Relaxed structures: AgGaSeSO8

The S and Se atoms of AgGaSeSO8 were arranged in different patterns on the sites that they share. All patterns used one cell of 24 atoms with 4 of these sites, and the atoms and the lattice relaxed.

AgGaSeSO8 (Cm), relaxed in PBEsol (VASP):
{"group": "Cm", "cell": {"a": 8.056, "b": 5.302, "c": 7.289, "beta": 90.55}, "sites": [["Ag", "2a", 0.0088, 0, 0.0025], ["Ga", "2a", 0.0006, 0, 0.4935], ["O", "2a", 0.2366, 0.5, 0.9165], ["O", "2a", 0.2367, 0, 0.4432], ["O", "2a", 0.2635, 0.5, 0.5271], ["O", "2a", 0.2762, 0, 0.1078], ["O", "4b", 0.0226, 0.2449, 0.6987], ["O", "4b", 0.4652, 0.229, 0.305], ["S", "2a", 0.3551, 0, 0.2873], ["Se", "2a", 0.1469, 0.5, 0.7147]]}

AgGaSeSO8 (Cm), relaxed in SCAN+rVV10 (VASP):
{"group": "Cm", "cell": {"a": 7.913, "b": 5.284, "c": 7.117, "beta": 93.24}, "sites": [["Ag", "2a", 0.0081, 0, 0.9958], ["Ga", "2a", 0.0011, 0, 0.507], ["O", "2a", 0.2122, 0.5, 0.0748], ["O", "2a", 0.2424, 0, 0.558], ["O", "2a", 0.2594, 0.5, 0.4728], ["O", "2a", 0.2993, 0, 0.8996], ["O", "4b", 0.0085, 0.2458, 0.2979], ["O", "4b", 0.4793, 0.2283, 0.6992], ["S", "2a", 0.3696, 0, 0.7184], ["Se", "2a", 0.1325, 0.5, 0.2795]]}

AgGaSeSO8 (C2/m), C2/m order with 100% unlike pairs, relaxed in PBEsol (VASP):
{"group": "C2/m", "cell": {"a": 16.628, "b": 5.293, "c": 8.107, "beta": 119.15}, "sites": [["Ag", "2a", 0, 0, 0], ["Ag", "2d", 0, 0.5, 0.5], ["Ga", "4i", 0.2484, 0, 0.2406], ["O", "4i", 0.0383, 0.5, 0.2746], ["O", "4i", 0.0574, 0, 0.7756], ["O", "4i", 0.2266, 0, 0.984], ["O", "4i", 0.2318, 0.5, 0.5027], ["O", "8j", 0.1458, 0.2461, 0.1686], ["O", "8j", 0.1569, 0.2301, 0.6892], ["S", "4i", 0.1471, 0, 0.7885], ["Se", "4i", 0.1397, 0.5, 0.2879]]}

AgGaSeSO8 (C2/m), C2/m order with 100% unlike pairs, relaxed in SCAN+rVV10 (VASP):
{"group": "C2/m", "cell": {"a": 15.94, "b": 5.271, "c": 7.959, "beta": 116.58}, "sites": [["Ag", "2a", 0, 0, 0], ["Ag", "2d", 0, 0.5, 0.5], ["Ga", "4i", 0.2485, 0, 0.2561], ["O", "4i", 0.0362, 0.5, 0.8195], ["O", "4i", 0.0546, 0, 0.3573], ["O", "4i", 0.2258, 0, 0.4734], ["O", "4i", 0.2323, 0.5, 0.9659], ["O", "8j", 0.1452, 0.2478, 0.1359], ["O", "8j", 0.1549, 0.2299, 0.6352], ["S", "4i", 0.1448, 0, 0.5165], ["Se", "4i", 0.1378, 0.5, 0.0024]]}

AgGaSeSO8 (C2/m), C2/m order with 0% unlike pairs, relaxed in r2SCAN (VASP):
{"group": "C2/m", "cell": {"a": 16.298, "b": 5.284, "c": 8.04, "beta": 117.45}, "sites": [["Ag", "4i", 0.247, 0, 0.2659], ["Ga", "2a", 0, 0, 0], ["Ga", "2d", 0, 0.5, 0.5], ["O", "4i", 0.0178, 0, 0.7835], ["O", "4i", 0.0275, 0.5, 0.2849], ["O", "4i", 0.1959, 0.5, 0.3987], ["O", "4i", 0.2103, 0, 0.9357], ["O", "8j", 0.0964, 0.2705, 0.1215], ["O", "8j", 0.1011, 0.2524, 0.6183], ["S", "4i", 0.1054, 0.5, 0.2389], ["Se", "4i", 0.111, 0, 0.7514]]}

AgGaSeSO8 (C2/m), C2/m order with 0% unlike pairs, relaxed in PBEsol (VASP):
{"group": "C2/m", "cell": {"a": 16.566, "b": 5.296, "c": 8.093, "beta": 118.77}, "sites": [["Ag", "4i", 0.249, 0, 0.2306], ["Ga", "2a", 0, 0, 0], ["Ga", "2d", 0, 0.5, 0.5], ["O", "4i", 0.0153, 0, 0.248], ["O", "4i", 0.0274, 0.5, 0.7679], ["O", "4i", 0.1963, 0.5, 0.9797], ["O", "4i", 0.2088, 0, 0.463], ["O", "8j", 0.0966, 0.2699, 0.0648], ["O", "8j", 0.1011, 0.2537, 0.5757], ["S", "4i", 0.1051, 0.5, 0.9639], ["Se", "4i", 0.1095, 0, 0.4588]]}
